Relaxed structures: Hg0.5625Zn0.3125Mg0.125Se/Cd0.625Mg0.375S on InP(001)

Each layer is strained to the substrate's lattice, and an alloy is one quasirandom cell.

Bulk Hg0.5625Zn0.3125Mg0.125Se, strained in its (001) plane (9 Hg, 2 Mg, 16 Se and 5 Zn atoms), relaxed in r2SCAN+rVV10:
32
Lattice="8.3226 0 0 0 8.3226 0 0 0 12.172" pbc="T T T"
Hg 8.25 0.028 0.79
Hg 4.235 0.054 0.758
Hg 8.222 4.141 0.816
Mg 4.214 4.163 0.755
Se 2.139 4.154 2.223
Se 2.089 0.005 2.321
Se 6.123 4.23 2.45
Se 6.235 8.253 2.539
Hg 2.143 2.115 3.912
Mg 6.192 2.11 3.877
Hg 2.15 6.207 3.929
Zn 6.215 6.211 3.912
Se 8.208 6.105 5.343
Se 8.259 2.207 5.355
Se 4.238 2.074 5.517
Se 4.309 6.235 5.493
Zn 4.197 4.147 6.849
Zn 8.29 4.142 6.816
Zn 4.197 8.32 6.843
Hg 8.272 8.315 6.811
Se 2.075 4.162 8.097
Se 6.252 4.031 8.232
Se 2.193 8.322 8.219
Se 6.115 0.115 8.36
Hg 6.231 6.191 9.75
Hg 2.096 2.117 9.833
Zn 6.219 2.108 9.775
Hg 2.111 6.199 9.795
Se 8.178 2.088 11.261
Se 4.311 2.172 11.321
Se 4.181 6.199 11.433
Se 8.315 6.241 11.369

A superlattice of the two layers (17 Cd, 14 Hg, 11 Mg, 24 S, 24 Se and 6 Zn atoms), relaxed in r2SCAN:
96
Lattice="8.3226 0 0 0 8.3226 0 0 0 35.1138" pbc="T T T"
Mg 4.187 4.193 0.768
Hg 8.262 8.29 0.831
Hg 8.238 4.185 0.928
Hg 4.186 8.304 0.868
Se 2.161 4.201 2.289
Se 2.058 8.285 2.413
Se 6.095 4.232 2.47
Se 6.24 8.237 2.564
Hg 2.166 2.124 3.912
Mg 6.227 2.105 3.877
Zn 6.214 6.202 3.935
Hg 2.15 6.192 4.052
Se 8.275 2.218 5.36
Se 8.185 6.106 5.388
Se 4.264 2.078 5.506
Se 4.333 6.242 5.534
Hg 8.259 0.015 6.824
Zn 4.209 4.138 6.848
Zn 8.287 4.139 6.844
Zn 4.199 0.023 6.851
Se 2.086 4.159 8.087
Se 6.25 4.027 8.237
Se 2.192 8.32 8.212
Se 6.107 0.115 8.37
Hg 6.225 6.186 9.749
Hg 2.107 2.116 9.815
Zn 6.217 2.109 9.77
Hg 2.134 6.192 9.78
Se 8.183 2.084 11.22
Se 4.312 2.206 11.302
Se 0.004 6.252 11.336
Se 4.185 6.178 11.436
Hg 8.231 0.039 12.927
Hg 4.237 0.071 12.86
Hg 8.206 4.142 12.92
Mg 4.217 4.158 12.951
Se 2.09 0.048 14.414
Se 2.112 4.117 14.352
Se 6.158 4.202 14.601
Se 6.219 8.265 14.65
Mg 6.246 2.086 16.037
Hg 2.107 6.226 15.953
Zn 6.22 6.219 16.006
Hg 2.131 2.102 16.074
Se 8.216 6.232 17.429
Se 4.272 6.181 17.499
Se 4.261 2.141 17.616
Se 8.272 2.087 17.552
Mg 4.166 4.193 19.101
Cd 8.303 4.201 19.099
Cd 4.175 8.286 19.071
Cd 8.312 8.279 19.076
S 2.137 4.189 20.452
S 6.169 4.179 20.482
S 2.083 8.303 20.512
S 6.245 8.309 20.545
Cd 2.099 2.101 21.921
Cd 6.224 2.1 21.934
Cd 2.1 6.228 21.981
Cd 6.224 6.225 21.973
S 4.163 2.084 23.415
S 8.321 2.148 23.354
S 8.317 6.181 23.388
S 4.168 6.241 23.45
Mg 4.184 0.01 24.712
Cd 8.284 0.014 24.742
Mg 4.188 4.153 24.722
Mg 8.295 4.154 24.739
S 2.146 0.002 26.034
S 2.084 4.159 25.956
S 6.237 4.158 26.076
S 6.162 0.003 26.15
Cd 2.107 2.106 27.439
Mg 6.22 2.101 27.426
Cd 2.106 6.216 27.437
Mg 6.22 6.222 27.423
S 8.264 2.081 28.755
S 4.225 2.156 28.834
S 4.224 6.166 28.839
S 8.264 6.241 28.761
Cd 4.163 0.003 30.184
Cd 8.319 0.003 30.209
Mg 4.163 4.157 30.23
Cd 8.316 4.158 30.215
S 2.086 0.014 31.645
S 6.234 0.009 31.647
S 2.133 4.145 31.587
S 6.181 4.149 31.59
Cd 6.222 6.226 33.035
Cd 2.092 2.096 33.113
Cd 6.228 2.093 33.074
Cd 2.089 6.226 33.056
S 8.302 2.094 34.52
S 4.168 6.193 34.514
S 8.305 6.218 34.462
S 4.179 2.138 34.571
